Relaxed structures: Pnnm CrB4(001) on P42/mnm TiO2(101)

1 cell of CrB4(001) on 1 of TiO2(101), with [100] along [010]; the film is strained by +0.1% and −2.5% in the plane and +0.9% along its normal. The learned potential PET-MAD placed the film on the substrate, for up to three pairs of terminations. DFT then relaxed up to 6 Å on each side of the interface, with the rest of the substrate held and the rest of the film rigid, and the same atoms of each slab alone.

The interface (28 B, 7 Cr, 32 O and 16 Ti atoms), relaxed in r2SCAN+rVV10:
83
Lattice="4.5875 0 0 0 5.4581 0 0 0 43.2" pbc="T T F"
O 0.961 1.795 7.252
O 1.33 4.523 7.253
Ti 0.228 0.342 8.057
Ti 2.066 3.07 8.057
O 3.197 1.435 8.697
O 3.683 4.165 8.698
O 0.923 0.213 9.73
O 1.37 2.943 9.73
Ti 2.401 1.361 10.41
Ti 4.48 4.089 10.408
O 3.674 2.569 11.199
O 3.206 5.298 11.199
O 1.404 1.347 12.167
O 0.891 4.076 12.169
Ti 0 2.554 12.935
Ti 2.294 5.283 12.935
O 3.689 0.998 13.692
O 3.192 3.727 13.692
O 0.898 2.507 14.665
O 1.396 5.237 14.665
Ti 0 0.952 15.421
Ti 2.294 3.681 15.421
O 3.192 2.125 16.177
O 3.689 4.854 16.177
O 0.898 0.905 17.15
O 1.396 3.634 17.15
Ti 2.294 2.078 17.907
Ti 0 4.807 17.907
O 3.192 0.522 18.663
O 3.689 3.251 18.663
O 1.396 2.032 19.636
O 0.898 4.761 19.636
Ti 2.294 0.476 20.392
Ti 0 3.205 20.392
O 3.679 1.665 21.15
O 3.217 4.391 21.15
O 1.387 0.431 22.105
O 0.919 3.15 22.104
Ti 0.023 1.558 22.834
Ti 2.371 4.208 22.863
O 3.678 0.086 23.682
O 3.224 2.797 23.674
O 1.333 4.282 24.522
O 0.96 1.565 24.579
Ti 0.114 5.44 25.289
Ti 2.128 2.762 25.491
O 3.509 4.179 26.119
O 3.447 1.404 26.258
B 3.28 2.064 27.534
B 3.061 3.845 27.456
B 1.185 4.07 27.545
Cr 2.11 0.393 27.588
B 1.371 2.372 27.614
B 0.891 1.322 28.924
B 3.399 4.819 28.914
B 0.586 5.091 28.899
B 3.679 1.061 28.96
Cr 4.472 3.08 28.985
Cr 2.152 0.348 30.363
B 3.203 2.084 30.369
B 1.412 2.369 30.378
B 2.907 3.79 30.352
B 1.109 4.073 30.371
B 3.708 1.05 31.798
B 0.913 1.352 31.797
Cr 4.446 3.077 31.798
B 3.394 4.803 31.797
B 0.602 5.103 31.798
Cr 2.154 0.35 33.203
B 3.213 2.075 33.21
B 1.421 2.382 33.21
B 2.883 3.771 33.21
B 1.096 4.078 33.208
Cr 4.447 3.076 34.603
B 3.736 1.053 34.694
B 0.917 1.339 34.663
B 3.395 4.817 34.658
B 0.57 5.103 34.692
Cr 2.155 0.347 35.936
B 1.509 2.446 35.878
B 2.8 3.711 35.874
B 3.145 2.095 35.957
B 1.162 4.061 35.953

The strained slab of Pnnm CrB4(001) alone (28 B and 7 Cr atoms), relaxed in r2SCAN+rVV10:
35
Lattice="4.5875 0 0 0 5.4581 0 0 0 21.6" pbc="T T F"
B 3.176 2.077 6.586
B 1.2 4.093 6.586
Cr 2.188 0.356 6.662
B 1.556 2.474 6.696
B 2.82 3.696 6.697
B 3.774 1.037 7.895
B 0.956 1.343 7.932
Cr 4.482 3.085 7.927
B 3.42 4.828 7.932
B 0.602 5.133 7.895
Cr 2.188 0.356 9.399
B 3.249 2.081 9.371
B 1.45 2.383 9.375
B 2.926 3.788 9.375
B 1.127 4.089 9.371
B 3.742 1.058 10.802
B 0.948 1.36 10.801
Cr 4.481 3.085 10.801
B 3.428 4.811 10.801
B 0.637 5.111 10.801
Cr 2.188 0.358 12.207
B 3.247 2.083 12.213
B 1.455 2.39 12.214
B 2.917 3.779 12.213
B 1.131 4.086 12.212
Cr 4.482 3.084 13.606
B 3.771 1.061 13.697
B 0.951 1.347 13.666
B 3.429 4.825 13.662
B 0.605 5.111 13.696
Cr 2.189 0.355 14.94
B 1.544 2.454 14.881
B 2.834 3.719 14.878
B 3.179 2.103 14.961
B 1.197 4.069 14.957
